Relaxed surfaces of Tl2TiF6 (R-3m)

Miller indices refer to the conventional cell with roughly a = 6.0 Å, c = 44.4 Å. A slab's termination, or an adsorbate's site, needn't be the most stable one. Unless it was free, the lattice is the bulk crystal's, which may come from another functional.

A (0001) slab with F4TiTl2 beyond the crystal's formula (58 F, 10 Ti and 20 Tl atoms), relaxed in r2SCAN:
88
Lattice="5.9883 0 0 0 10.3721 0 0 0 36.8976" pbc="T T F"
F 2.999 2.468 7.023
Tl 0.023 9.994 7.37
Tl 3.008 5.36 7.489
F 1.339 7.622 7.563
F 4.677 7.624 7.564
F 0.013 5.264 7.729
F 2.991 10.337 7.845
Ti 3.003 1.671 8.639
Ti 0.013 6.871 8.689
F 1.383 1.26 9.383
F 4.624 1.25 9.373
F 3.009 3.373 9.466
F 0.016 8.56 9.62
F 1.42 6.191 9.77
F 4.595 6.192 9.771
Tl 3.008 8.517 10.172
Tl 0.009 3.623 10.32
F 3.003 0.409 11.9
Tl 0.011 10.366 12.063
Tl 3.004 5.281 12.236
F 1.636 2.704 12.302
F 4.373 2.703 12.3
F 0.01 5.434 12.363
F 1.373 7.82 12.402
F 4.636 7.82 12.403
Ti 3.005 1.756 13.227
Ti 0.011 6.994 13.44
F 1.678 0.839 14.186
F 4.332 0.838 14.185
F 3.006 3.132 14.513
F 1.344 6.187 14.496
F 4.665 6.187 14.497
F 0.01 8.476 14.58
Tl 0.008 3.493 14.735
Tl 3.004 8.68 14.856
Tl 2.995 1.751 17.117
Tl 0.001 6.929 17.19
F -0.001 1.935 17.257
F 1.331 4.229 17.322
F 4.658 4.23 17.321
F 2.994 7.157 17.384
F 1.664 9.459 17.442
F 4.326 9.458 17.442
Ti 0 3.435 18.387
Ti 2.995 8.665 18.511
F 1.33 2.642 19.456
F 4.656 2.643 19.455
F 0 4.944 19.513
F 1.663 7.871 19.575
F 4.325 7.87 19.576
F 2.995 10.165 19.64
Tl 2.993 5.172 19.708
Tl 5.988 10.349 19.781
Tl 5.979 3.421 22.042
Tl 2.986 8.608 22.163
F 2.984 3.624 22.318
F 1.65 5.914 22.401
F 4.317 5.914 22.401
F 5.977 8.968 22.385
F 1.316 0.89 22.711
F 4.651 0.891 22.713
Ti 2.984 5.107 23.458
Ti 5.978 10.344 23.671
F 1.621 4.281 24.495
F 4.347 4.281 24.495
F 2.984 6.667 24.535
F 1.358 9.397 24.596
F 4.609 9.398 24.597
Tl 5.978 6.82 24.661
Tl 2.983 1.735 24.834
F 5.979 1.32 24.998
Tl 2.985 8.478 26.578
Tl 5.974 3.584 26.726
F 1.574 5.909 27.128
F 4.387 5.908 27.127
F 2.978 3.541 27.278
F 5.973 8.727 27.432
F 1.611 0.469 27.515
F 4.359 0.479 27.524
Ti 2.981 5.23 28.208
Ti 5.979 0.058 28.259
F 0.003 1.764 29.053
F 2.981 6.836 29.169
F 1.656 4.478 29.335
F 4.305 4.477 29.333
Tl 5.975 6.741 29.409
Tl 2.971 2.106 29.527
F 5.983 9.633 29.875

A (0001) slab with F4TiTl2 beyond the crystal's formula (58 F, 10 Ti and 20 Tl atoms, net moment 1.9 μB), relaxed in r2SCAN:
88
Lattice="5.9883 0 0 0 10.3721 0 0 0 36.8976" pbc="T T F"
F 2.915 2.526 7.01
Tl 0.077 10.055 7.414
Tl 2.993 5.377 7.481
F 1.337 7.656 7.601
F 4.662 7.662 7.614
F 0.001 5.274 7.769
F 2.909 10.359 7.847
Ti 2.976 1.724 8.625
Ti 0.002 6.896 8.717
F 4.581 1.241 9.405
F 1.371 1.293 9.454
F 3.021 3.445 9.478
F 0.016 8.6 9.655
F 1.42 6.216 9.788
F 4.571 6.219 9.795
Tl 3.006 8.589 10.061
Tl 5.97 3.603 10.274
Tl 0.003 0.011 11.981
F 2.99 0.398 11.963
Tl 2.991 5.296 12.063
F 1.632 2.706 12.319
F 4.357 2.7 12.317
F 0.001 5.448 12.364
F 1.355 7.825 12.412
F 4.635 7.826 12.413
Ti 2.992 1.768 13.252
Ti 0.001 6.999 13.438
F 1.667 0.867 14.222
F 4.316 0.864 14.221
F 2.996 3.138 14.533
F 1.324 6.198 14.498
F 4.665 6.198 14.498
F 0.001 8.469 14.589
Tl 5.988 3.504 14.704
Tl 2.995 8.684 14.811
Tl 2.995 1.748 17.093
Tl 0 6.93 17.166
F 0 1.943 17.265
F 1.327 4.232 17.335
F 4.661 4.232 17.336
F 2.994 7.164 17.376
F 1.667 9.458 17.441
F 4.32 9.459 17.44
Ti 0 3.436 18.395
Ti 2.994 8.665 18.503
F 1.328 2.643 19.457
F 4.662 2.642 19.457
F 0 4.937 19.522
F 1.667 7.868 19.562
F 4.321 7.869 19.562
F 2.994 10.158 19.633
Tl 2.994 5.171 19.732
Tl 5.987 10.352 19.804
Tl 5.988 3.417 22.087
Tl 2.995 8.597 22.193
F 2.993 3.632 22.308
F 1.67 5.903 22.399
F 4.317 5.903 22.4
F 5.986 8.962 22.364
F 1.327 0.861 22.676
F 4.667 0.865 22.676
Ti 2.993 5.102 23.46
Ti 0.002 10.333 23.646
F 1.639 4.276 24.485
F 4.347 4.274 24.485
F 2.993 6.653 24.533
F 1.362 9.394 24.578
F 4.626 9.401 24.581
Tl 0.004 6.804 24.835
F 0.004 1.331 24.934
Tl 2.991 1.718 24.916
Tl 3.013 8.498 26.624
Tl 5.976 3.512 26.836
F 1.574 5.884 27.109
F 4.412 5.882 27.102
F 2.978 3.501 27.242
F 1.623 0.435 27.443
F 5.962 8.655 27.42
F 4.401 0.488 27.492
Ti 2.992 5.204 28.18
Ti 0.018 0.005 28.273
F 0.085 1.742 29.051
F 2.993 6.827 29.129
F 1.657 4.444 29.297
F 4.321 4.439 29.283
Tl 0.001 6.724 29.416
Tl 2.917 2.046 29.483
F 0.079 9.575 29.888

A (0001) slab with F4TiTl2 beyond the crystal's formula (70 F, 12 Ti and 24 Tl atoms), relaxed in r2SCAN:
106
Lattice="5.9883 0 0 0 10.3721 0 0 0 42.3525" pbc="T T F"
F 3.597 2.102 6.683
F 0.881 7.357 6.911
Tl 2.96 5.288 7.027
Tl 5.934 9.888 7.028
F 2.533 10.21 7.656
F 5.634 5.082 7.768
F 4.34 7.43 7.767
Ti 2.816 1.623 8.224
F 0.984 1.769 8.368
Ti 0.009 6.79 8.481
F 3.005 3.375 8.929
F 1.669 6.202 9.17
F 0.283 8.542 9.204
F 3.862 0.998 9.587
F 5.096 6.296 10.07
Tl 3.077 8.453 10.071
Tl 5.613 3.557 10.15
F 5.944 1.922 12.646
F 1.259 4.226 12.619
Tl 2.999 1.693 12.724
F 4.602 4.217 12.717
Tl 0.009 6.912 12.692
F 3.016 7.097 12.69
F 1.698 9.403 12.652
F 4.351 9.392 12.668
Ti 5.98 3.441 13.757
Ti 3.014 8.646 13.758
F 4.665 2.647 14.85
F 1.363 2.666 14.787
F 3.02 10.218 14.806
F 0.009 4.966 14.859
F 1.685 7.904 14.864
F 4.341 7.89 14.862
Tl 2.997 5.191 15.193
Tl 0.008 10.349 15.209
Tl 5.983 3.455 17.524
Tl 2.998 8.639 17.525
F 1.316 0.756 17.75
F 4.679 0.755 17.747
F 2.994 3.669 17.741
F 1.68 5.944 17.745
F 4.306 5.943 17.741
F 0.004 8.853 17.75
Ti 2.993 5.185 18.856
Ti 0.002 10.371 18.863
F 0.001 1.582 19.882
F 1.625 4.393 19.879
F 4.366 4.393 19.876
F 2.996 6.766 19.878
F 1.372 9.58 19.885
F 4.62 9.58 19.883
Tl 2.995 1.728 20.202
Tl 0 6.914 20.203
Tl 0 3.458 22.149
Tl 2.994 8.644 22.15
F 1.368 0.792 22.469
F 4.617 0.792 22.467
F 2.992 3.606 22.474
F 1.623 5.979 22.477
F 4.364 5.979 22.474
F -0.001 8.79 22.47
Ti 5.986 0.001 23.489
Ti 2.995 5.187 23.496
F 5.985 1.519 24.602
F 1.683 4.429 24.612
F 4.308 4.428 24.608
F 2.994 6.703 24.611
F 1.309 9.617 24.606
F 4.672 9.616 24.603
Tl 2.991 1.733 24.827
Tl 0.006 6.917 24.829
Tl 5.981 0.023 27.143
Tl 2.991 5.181 27.16
F 2.968 0.154 27.546
F 1.647 2.482 27.491
F 4.304 2.468 27.489
F 5.979 5.406 27.493
F 1.323 7.725 27.503
F 4.625 7.706 27.566
Ti 2.974 1.726 28.594
Ti 0.009 6.931 28.596
F 1.387 6.155 29.635
Tl 2.989 8.679 29.629
F 1.638 0.98 29.685
F 4.291 0.969 29.7
F 2.973 3.275 29.663
Tl 5.98 3.46 29.661
F 4.729 6.146 29.734
F 0.044 8.45 29.707
Tl 0.375 6.815 32.202
Tl 2.912 1.919 32.281
F 0.893 4.076 32.282
F 2.127 9.374 32.765
F 5.705 1.83 33.148
F 4.319 4.17 33.182
F 2.984 6.997 33.423
Ti 5.979 3.582 33.872
F 5.004 8.604 33.985
Ti 3.173 8.749 34.128
F 1.648 2.942 34.586
F 0.354 5.29 34.584
F 3.455 0.162 34.697
Tl 0.054 0.484 35.324
Tl 3.028 5.084 35.326
F 5.108 3.015 35.441
F 2.391 8.27 35.67

A (0001) slab with F4TiTl2 beyond the crystal's formula (70 F, 12 Ti and 24 Tl atoms, net moment 1.7 μB), relaxed in r2SCAN:
106
Lattice="5.9883 0 0 0 10.3721 0 0 0 42.3525" pbc="T T F"
F 3.753 1.941 6.782
F 0.772 7.312 6.859
Tl 2.882 5.194 7.01
Tl 5.96 9.925 6.97
F 5.559 5.03 7.748
F 4.227 7.354 7.748
F 2.473 10.121 7.754
Ti 2.796 1.581 8.264
F 0.939 1.786 8.289
Ti 5.911 6.763 8.427
F 3.017 3.381 8.924
F 1.596 6.183 9.11
F 0.181 8.519 9.149
F 3.628 0.974 9.809
Tl 5.559 3.517 10.034
F 5.06 6.259 10.043
Tl 2.985 8.457 9.958
Tl 2.995 1.662 12.635
F 1.258 4.2 12.632
Tl 5.963 6.891 12.6
F 5.928 1.892 12.682
F 4.597 4.198 12.713
F 2.998 7.065 12.725
F 1.669 9.378 12.673
F 4.323 9.375 12.68
Ti 5.967 3.43 13.752
Ti 2.992 8.623 13.761
F 1.331 2.673 14.811
F 5.981 4.965 14.839
F 2.998 10.187 14.815
F 4.657 2.663 14.864
F 1.671 7.891 14.877
F 4.32 7.882 14.868
Tl 2.98 5.169 15.153
Tl 5.982 10.34 15.168
Tl 5.977 3.451 17.494
Tl 2.992 8.635 17.499
F 1.31 0.754 17.748
F 2.989 3.664 17.75
F 4.299 5.938 17.742
F 4.674 0.754 17.751
F 1.675 5.94 17.75
F 5.986 8.852 17.754
Ti 2.99 5.182 18.854
Ti 5.987 10.371 18.859
F -0.001 1.578 19.88
F 1.627 4.395 19.883
F 4.36 4.396 19.877
F 2.994 6.761 19.877
F 1.365 9.584 19.883
F 4.622 9.583 19.885
Tl 2.993 1.728 20.202
Tl 5.987 6.912 20.202
Tl 0.002 3.46 22.151
Tl 2.995 8.644 22.15
F 1.366 0.789 22.467
F 4.623 0.789 22.469
F 2.994 3.611 22.476
F 1.629 5.976 22.476
F 4.361 5.977 22.469
F 0.001 8.794 22.473
Ti 0.001 0.001 23.494
Ti 2.998 5.19 23.498
F 0.002 1.52 24.599
F 1.689 4.434 24.611
F 4.314 4.433 24.602
F 3 6.708 24.603
F 1.315 9.618 24.601
F 4.679 9.618 24.604
Tl 2.996 1.737 24.853
Tl 0.011 6.921 24.858
Tl 0.007 0.032 27.184
Tl 3.008 5.203 27.199
F 2.99 0.185 27.537
F 1.668 2.49 27.485
F 4.317 2.481 27.476
F 0.007 5.407 27.514
F 1.331 7.709 27.488
F 4.657 7.699 27.542
Ti 2.996 1.749 28.591
Ti 0.021 6.942 28.601
F 2.991 3.307 29.628
F 1.391 6.174 29.639
F 1.665 0.997 29.672
F 4.319 0.994 29.68
F 4.73 6.173 29.72
F 0.06 8.48 29.67
Tl 2.993 8.71 29.717
Tl 0.025 3.481 29.752
F 0.929 4.113 32.309
Tl 0.429 6.855 32.318
Tl 3.003 1.915 32.395
F 2.361 9.398 32.544
F 5.807 1.853 33.203
F 4.392 4.189 33.242
F 2.971 6.991 33.429
Ti 0.077 3.609 33.925
F 5.05 8.586 34.064
Ti 3.192 8.791 34.088
F 3.515 0.251 34.599
F 1.762 3.018 34.605
F 0.429 5.342 34.605
Tl 3.106 5.178 35.343
Tl 0.029 0.447 35.383
F 5.216 3.06 35.493
F 2.235 8.431 35.571

A (0001) slab with F2Tl4 beyond the crystal's formula (86 F, 14 Ti and 32 Tl atoms), relaxed in r2SCAN:
132
Lattice="5.9883 0 0 0 10.3721 0 0 0 52.2598" pbc="T T F"
Tl 2.399 2.373 7.819
F 2.052 4.705 7.895
Tl 0.217 6.216 7.954
F 4.03 2.528 9.822
F 2.86 0.177 10.014
F 1.265 7.516 9.966
F 1.442 2.437 10.148
F 4.646 7.63 10.22
Tl 5.925 10.282 10.172
F 5.95 5.291 10.316
Tl 3.042 5.236 10.415
Ti 2.919 1.673 11.152
Ti 0.026 6.944 11.331
F 4.417 0.964 12.06
F 0.146 8.609 12.205
F 1.67 0.873 12.296
F 2.993 3.203 12.256
F 1.432 6.268 12.383
F 4.749 6.264 12.532
Tl 5.97 3.406 12.798
Tl 3.01 8.669 12.867
Tl 2.973 1.728 15.124
F 5.985 1.932 15.241
F 1.3 4.196 15.244
Tl 0.012 6.892 15.169
F 4.671 4.197 15.258
F 3.014 7.137 15.299
F 1.708 9.402 15.286
F 4.324 9.404 15.305
Ti 5.984 3.441 16.384
Ti 3.009 8.646 16.432
F 1.38 2.644 17.38
F 4.614 2.641 17.393
F 0.003 5.025 17.397
F 1.632 7.855 17.436
F 4.378 7.852 17.444
F 3 10.239 17.43
Tl 2.995 5.177 17.835
Tl 0.007 10.366 17.83
Tl 2.999 1.716 19.773
Tl 0.004 6.915 19.792
F 0.003 1.874 20.005
F 1.37 4.237 20.002
F 4.626 4.238 20.002
F 2.999 7.06 20.024
F 1.633 9.427 20.025
F 4.364 9.428 20.025
Ti 0.003 3.451 21.04
Ti 2.999 8.637 21.06
F 1.321 2.692 22.136
F 4.673 2.692 22.136
F 0.004 4.977 22.131
F 1.68 7.875 22.154
F 4.318 7.876 22.153
F 2.998 10.158 22.156
Tl 2.997 5.178 22.443
Tl 0.004 10.371 22.448
Tl 0 3.456 24.805
Tl 2.995 8.643 24.814
F 1.325 0.767 25.049
F 4.664 0.767 25.048
F 2.994 3.652 25.043
F 1.67 5.947 25.041
F 4.319 5.947 25.042
F 0.001 8.844 25.05
Ti 0 0.003 26.133
Ti 2.994 5.183 26.127
F 0 1.534 27.216
F 1.669 4.419 27.211
F 4.318 4.419 27.212
F 2.993 6.714 27.21
F 1.325 9.611 27.219
F 4.663 9.611 27.218
Tl 5.988 6.915 27.446
Tl 2.994 1.73 27.455
Tl 5.986 0.008 29.817
Tl 2.99 5.187 29.812
F 2.99 0.209 30.128
F 1.673 2.494 30.123
F 4.309 2.494 30.124
F 5.984 5.4 30.103
F 1.314 7.683 30.106
F 4.664 7.683 30.107
Ti 2.991 1.735 31.22
Ti 5.984 6.921 31.199
F 1.361 6.131 32.235
F 4.619 6.13 32.235
F 5.983 8.498 32.236
F 1.625 0.949 32.258
F 4.357 0.948 32.258
F 2.991 3.312 32.255
Tl 5.984 3.47 32.486
Tl 2.99 8.643 32.468
Tl 5.988 0.009 34.425
Tl 2.987 5.192 34.43
F 5.982 5.319 34.83
F 1.362 7.703 34.824
F 4.604 7.706 34.815
F 2.991 0.161 34.863
F 1.614 2.542 34.88
F 4.369 2.545 34.867
Ti 5.973 6.912 35.828
Ti 2.999 1.745 35.876
F 1.694 0.99 37.016
F 4.311 0.989 37.002
F 2.997 3.254 37.019
F 1.286 6.156 36.974
F 4.658 6.154 36.954
F 5.968 8.421 36.961
Tl 0.021 3.458 37.136
Tl 2.983 8.666 37.091
Tl 5.972 6.889 39.393
Tl 3.012 1.78 39.462
F 4.234 9.294 39.728
F 1.562 9.29 39.877
F 0.002 1.983 40.004
F 1.325 4.313 39.964
F 2.848 6.949 40.055
F 4.565 4.222 40.2
Ti 2.968 8.614 40.928
Ti 0.075 3.513 41.108
Tl 5.94 10.323 41.845
F 3.032 10.267 41.944
F 4.337 7.929 42.039
F 1.552 2.749 42.111
Tl 3.058 5.276 42.088
F 0.134 5.009 42.245
F 1.73 8.042 42.293
F 4.952 2.658 42.438
Tl 2.778 9.342 44.306
F 0.942 0.481 44.364
Tl 0.595 2.813 44.441

A (0001) slab with F2Tl4 beyond the crystal's formula (86 F, 14 Ti and 32 Tl atoms, net moment 1.8 μB), relaxed in r2SCAN:
132
Lattice="5.9883 0 0 0 10.3721 0 0 0 52.2598" pbc="T T F"
Tl 2.439 2.336 7.878
F 2.1 4.671 7.931
Tl 0.276 6.197 7.982
F 4.065 2.482 9.871
F 1.288 7.487 10.008
F 2.875 0.116 10.12
F 1.442 2.393 10.198
F 5.946 5.239 10.323
F 4.653 7.597 10.263
Tl 5.939 10.262 10.279
Tl 3.058 5.195 10.447
Ti 2.931 1.639 11.212
Ti 0.028 6.892 11.359
F 4.432 0.934 12.171
F 2.997 3.174 12.313
F 0.14 8.554 12.283
F 1.677 0.842 12.405
F 1.411 6.194 12.426
F 4.737 6.207 12.583
Tl 5.968 3.351 12.716
Tl 3.006 8.639 12.79
Tl 2.952 1.679 15.026
Tl 5.971 6.854 15.082
F 5.973 1.894 15.273
F 1.288 4.161 15.27
F 4.655 4.163 15.287
F 2.994 7.096 15.329
F 1.687 9.369 15.312
F 4.303 9.368 15.322
Ti 5.97 3.406 16.391
Ti 2.989 8.611 16.437
F 1.358 2.619 17.401
F 4.611 2.614 17.415
F 5.978 4.982 17.413
F 2.987 10.196 17.445
F 1.623 7.83 17.457
F 4.354 7.827 17.459
Tl 2.978 5.14 17.782
Tl 5.977 10.335 17.784
Tl 2.983 1.687 19.726
Tl 5.977 6.882 19.742
F 5.977 1.846 20.015
F 1.352 4.205 20.01
F 4.613 4.206 20.01
F 2.984 7.033 20.031
F 1.621 9.396 20.032
F 4.347 9.396 20.031
Ti 5.976 3.422 21.044
Ti 2.984 8.608 21.062
F 1.302 2.666 22.144
F 4.663 2.666 22.143
F 5.977 4.945 22.136
F 1.67 7.85 22.16
F 4.3 7.849 22.158
F 2.985 10.126 22.16
Tl 2.983 5.153 22.431
Tl 5.981 10.346 22.436
Tl 5.986 3.452 24.8
Tl 2.995 8.64 24.808
F 1.323 0.761 25.043
F 4.664 0.758 25.047
F 1.666 5.939 25.041
F 4.313 5.941 25.037
F 2.991 3.647 25.053
F 0.002 8.838 25.06
Ti 0.002 0.002 26.133
Ti 2.992 5.184 26.127
F 0.003 1.539 27.206
F 1.671 4.425 27.217
F 4.318 4.428 27.213
F 2.992 6.72 27.2
F 1.328 9.619 27.219
F 4.669 9.617 27.223
Tl 2.997 1.734 27.46
Tl 5.988 6.918 27.451
Tl 0.011 0.033 29.829
Tl 3.002 5.212 29.823
F 3.005 0.241 30.124
F 1.692 2.52 30.116
F 4.32 2.52 30.116
F 0.009 5.432 30.1
F 1.324 7.708 30.1
F 4.682 7.709 30.102
Ti 3.006 1.764 31.216
Ti 0.01 6.95 31.197
F 4.369 0.98 32.25
F 3.005 3.34 32.245
F 1.373 6.162 32.228
F 4.635 6.162 32.229
F 0.011 8.525 32.229
F 1.642 0.981 32.25
Tl 0.011 3.499 32.534
Tl 3.006 8.676 32.518
Tl 0.016 0.046 34.478
Tl 3.006 5.223 34.476
F 3.004 0.204 34.847
F 4.371 2.572 34.844
F 0.007 5.363 34.814
F 1.371 7.729 34.803
F 4.628 7.732 34.801
F 1.636 2.567 34.859
Ti 0.005 6.947 35.823
Ti 3.013 1.78 35.869
F 1.307 6.189 36.947
F 4.679 6.19 36.937
F 0 8.462 36.931
F 1.706 1.025 36.99
F 4.328 1.023 36.973
F 3.009 3.292 36.987
Tl 0.043 3.507 37.234
Tl 3.011 8.704 37.178
Tl 3.014 1.835 39.544
Tl 5.976 6.919 39.47
F 4.246 9.351 39.677
F 1.583 9.364 39.834
F 5.986 2.012 39.947
F 1.317 4.344 39.855
F 2.854 7.004 39.977
F 4.551 4.252 40.088
Ti 2.966 8.666 40.901
Ti 0.063 3.547 41.048
Tl 5.925 10.363 41.813
F 3.037 10.319 41.937
Tl 3.043 5.297 41.981
F 4.329 7.961 41.996
F 1.552 2.793 42.062
F 0.119 5.07 42.14
F 1.706 8.071 42.252
F 4.918 2.704 42.389
F 0.894 0.515 44.328
Tl 2.718 9.361 44.278
Tl 0.555 2.85 44.382

A (0001) slab (24 F, 4 Ti and 8 Tl atoms), relaxed in r2SCAN:
36
Lattice="5.9883 0 0 -2.9942 5.186 0 0 0 32.1602" pbc="T T F"
Tl 0 0 7.612
F 2.994 0.171 7.616
F 1.645 2.508 7.616
F 4.343 2.508 7.616
Ti 2.994 1.729 8.615
F 1.671 0.965 9.742
F 4.317 0.965 9.742
F 2.994 3.257 9.742
Tl 0 3.457 10.037
Tl 2.994 1.729 12.346
F 0 1.942 12.655
F -1.312 4.215 12.655
F 1.312 4.215 12.655
Ti 0 3.457 13.757
F -1.362 2.671 14.784
F 1.362 2.671 14.784
F 0 5.029 14.784
Tl 0 0 15.105
Tl 2.994 1.729 17.055
F 0 1.885 17.376
F -1.362 4.243 17.376
F 1.362 4.243 17.376
Ti 0 3.457 18.403
F -1.312 2.7 19.505
F 1.312 2.7 19.505
F 0 4.972 19.505
Tl 0 0 19.814
Tl 0 3.457 22.123
F 1.323 0.764 22.418
F 4.665 0.764 22.418
F 2.994 3.658 22.418
Ti 0 0 23.545
F 0 1.558 24.544
Tl 2.994 1.729 24.548
F -1.645 4.407 24.544
F 1.645 4.407 24.544

A (0001) slab with Tl2 beyond the crystal's formula (84 F, 14 Ti and 30 Tl atoms, net moment 1.7 μB), relaxed in r2SCAN:
128
Lattice="5.9883 0 0 0 10.3721 0 0 0 51.7088" pbc="T T F"
Tl 0 10.32 7.779
F 1.301 0.747 9.739
F 4.687 0.747 9.739
F 0 8.829 9.713
F 2.994 3.602 10.021
F 1.646 5.953 10.021
F 4.343 5.953 10.021
Tl 0 3.493 10.136
Tl 2.994 8.554 10.168
Ti 2.994 5.161 11.027
Ti 0 10.353 10.998
F 0 1.604 12.034
F 1.354 9.544 12.064
F 4.635 9.544 12.064
F 1.661 4.401 12.155
F 4.327 4.401 12.155
F 2.994 6.706 12.151
Tl 2.994 1.728 12.486
Tl 0 6.872 12.519
Tl 2.994 5.184 14.794
Tl 0 10.369 14.774
F 2.994 0.202 15.011
F 1.686 2.471 15
F 4.302 2.471 15
F 0 5.405 15.029
F 1.31 7.673 15.031
F 4.678 7.673 15.031
Ti 2.994 1.719 16.124
Ti 0 6.918 16.15
F 1.623 0.932 17.139
F 4.365 0.932 17.139
F 2.994 3.298 17.14
F 1.366 6.127 17.166
F 4.622 6.127 17.166
F 0 8.501 17.16
Tl 0 3.453 17.515
Tl 2.994 8.644 17.512
Tl 2.994 5.188 19.466
Tl 0 10.368 19.462
F 2.994 0.153 19.739
F 1.63 2.515 19.737
F 4.358 2.515 19.737
F 0 5.338 19.749
F 1.363 7.701 19.748
F 4.625 7.701 19.748
Ti 2.994 1.728 20.771
Ti 0 6.913 20.78
F 1.679 0.97 21.868
F 4.309 0.97 21.868
F 2.994 3.248 21.866
F 1.316 6.154 21.877
F 4.673 6.154 21.877
F 0 8.432 21.877
Tl 0 3.455 22.157
Tl 2.994 8.644 22.159
Tl 2.994 1.728 24.525
Tl 0 6.915 24.53
F 0 1.927 24.77
F 1.324 4.22 24.77
F 4.664 4.22 24.77
F 2.994 7.116 24.772
F 1.67 9.409 24.772
F 4.318 9.409 24.772
Ti 0 3.456 25.853
Ti 2.994 8.645 25.856
F 1.324 2.692 26.936
F 4.664 2.692 26.936
F 0 4.985 26.937
F 1.67 7.88 26.939
F 4.318 7.88 26.939
F 2.994 10.173 26.939
Tl 0 0 27.183
Tl 2.994 5.186 27.179
Tl 0 3.457 29.55
Tl 2.994 8.645 29.552
F 1.315 0.759 29.841
F 4.673 0.759 29.841
F 2.994 3.668 29.832
F 1.679 5.946 29.832
F 4.31 5.946 29.832
F 0 8.852 29.843
Ti 0 0 30.938
Ti 2.994 5.187 30.929
F 0 1.575 31.97
F 1.631 4.4 31.961
F 4.358 4.4 31.961
F 2.994 6.763 31.96
F 1.364 9.586 31.972
F 4.624 9.586 31.972
Tl 2.994 1.732 32.247
Tl 0 6.913 32.243
Tl 0 3.457 34.197
Tl 2.994 8.648 34.194
F 2.994 3.6 34.549
F 1.628 5.973 34.543
F 4.36 5.973 34.543
F 1.371 0.797 34.57
F 4.617 0.797 34.57
F 0 8.802 34.569
Ti 0 0.009 35.584
Ti 2.994 5.183 35.559
F 0 1.527 36.697
F 1.684 4.428 36.678
F 4.304 4.428 36.678
F 2.994 6.696 36.68
F 1.308 9.63 36.709
F 4.681 9.63 36.709
Tl 2.994 1.732 36.934
Tl 0 6.917 36.915
Tl 0 0.001 39.223
Tl 2.994 5.229 39.19
F 1.641 2.557 39.645
F 4.348 2.557 39.645
F 0 5.394 39.558
F 1.333 7.7 39.554
F 4.655 7.7 39.554
F 2.994 0.125 39.675
Ti 2.994 1.748 40.71
Ti 0 6.94 40.682
Tl 0 3.547 41.541
Tl 2.994 8.608 41.573
F 1.348 6.148 41.688
F 4.64 6.148 41.688
F 0 8.498 41.688
F 1.693 0.982 41.97
F 4.295 0.982 41.97
F 2.994 3.272 41.995
Tl 2.994 1.781 43.93

A (0001) slab with Tl2 beyond the crystal's formula (84 F, 14 Ti and 30 Tl atoms, net moment 1.8 μB), relaxed in r2SCAN:
128
Lattice="5.9883 0 0 0 10.3721 0 0 0 51.7088" pbc="T T F"
Tl 0 10.37 7.784
F 1.306 0.76 9.738
F 4.682 0.76 9.738
F 0 8.871 9.76
F 2.994 3.62 10.01
F 1.633 5.983 10.002
F 4.356 5.983 10.002
Tl 0 3.612 10.095
Tl 2.994 8.525 10.137
Ti 0 0.025 10.997
Ti 2.994 5.181 11.019
F 0 1.608 12.008
F 1.369 9.602 12.015
F 4.619 9.602 12.015
F 1.641 4.417 12.144
F 4.347 4.417 12.144
F 2.994 6.74 12.134
Tl 2.994 1.805 12.515
Tl 0 6.856 12.52
Tl 2.994 5.202 14.796
Tl 0 10.36 14.831
F 2.994 0.211 15.007
F 1.685 2.48 14.995
F 4.303 2.48 14.995
F 0 5.414 15.016
F 1.311 7.682 15.027
F 4.678 7.682 15.027
Ti 2.994 1.726 16.124
Ti 0 6.922 16.147
F 1.618 0.935 17.134
F 4.37 0.935 17.134
F 2.994 3.306 17.139
F 1.368 6.129 17.159
F 4.62 6.129 17.159
F 0 8.511 17.154
Tl 0 3.459 17.519
Tl 2.994 8.647 17.524
Tl 0 0.002 19.477
Tl 2.994 5.191 19.469
F 2.994 0.157 19.736
F 1.63 2.519 19.736
F 4.358 2.519 19.736
F 0 5.341 19.747
F 1.364 7.704 19.746
F 4.624 7.704 19.746
Ti 2.994 1.732 20.771
Ti 0 6.917 20.78
F 1.678 0.971 21.866
F 4.31 0.971 21.866
F 2.994 3.251 21.867
F 1.316 6.158 21.876
F 4.672 6.158 21.876
F 0 8.437 21.875
Tl 0 3.46 22.159
Tl 2.994 8.647 22.161
Tl 2.994 1.729 24.527
Tl 0 6.915 24.532
F 0 1.923 24.775
F 1.324 4.216 24.767
F 4.664 4.216 24.767
F 2.994 7.112 24.778
F 1.67 9.405 24.769
F 4.318 9.405 24.769
Ti 0 3.456 25.853
Ti 2.994 8.645 25.856
F 1.324 2.696 26.939
F 4.664 2.696 26.939
F 0 4.989 26.931
F 1.67 7.884 26.942
F 4.318 7.884 26.942
F 2.994 10.178 26.933
Tl 0 0 27.182
Tl 2.994 5.185 27.177
Tl 0 3.454 29.548
Tl 2.994 8.64 29.55
F 1.316 0.758 29.843
F 4.672 0.758 29.843
F 2.994 3.663 29.834
F 1.678 5.943 29.833
F 4.31 5.943 29.833
F 0 8.85 29.842
Ti 2.994 5.184 30.929
Ti 0 10.368 30.938
F 0 1.571 31.973
F 1.63 4.397 31.963
F 4.358 4.397 31.963
F 2.994 6.759 31.962
F 1.364 9.582 31.972
F 4.624 9.582 31.972
Tl 2.994 1.727 32.232
Tl 0 6.91 32.24
Tl 0 3.454 34.184
Tl 2.994 8.641 34.19
F 1.626 5.971 34.549
F 4.362 5.971 34.549
F 1.376 0.794 34.575
F 4.612 0.794 34.575
F 2.994 3.59 34.554
F 0 8.795 34.57
Ti 0 0.002 35.585
Ti 2.994 5.178 35.562
F 0 1.518 36.702
F 1.683 4.419 36.682
F 4.305 4.419 36.682
F 2.994 6.687 36.693
F 1.309 9.621 36.713
F 4.68 9.621 36.713
Tl 2.994 1.741 36.878
Tl 0 6.899 36.912
Tl 2.994 5.245 39.189
Tl 0 10.295 39.194
F 0 5.361 39.575
F 1.353 7.684 39.565
F 4.635 7.684 39.565
F 2.994 0.121 39.701
F 1.625 2.499 39.694
F 4.363 2.499 39.694
Ti 2.994 1.703 40.712
Ti 0 6.92 40.689
Tl 0 3.575 41.572
Tl 2.994 8.489 41.614
F 1.361 6.117 41.707
F 4.627 6.117 41.707
F 0 8.481 41.699
F 2.994 3.229 41.949
F 1.688 0.969 41.971
F 4.3 0.969 41.971
Tl 2.994 1.731 43.925
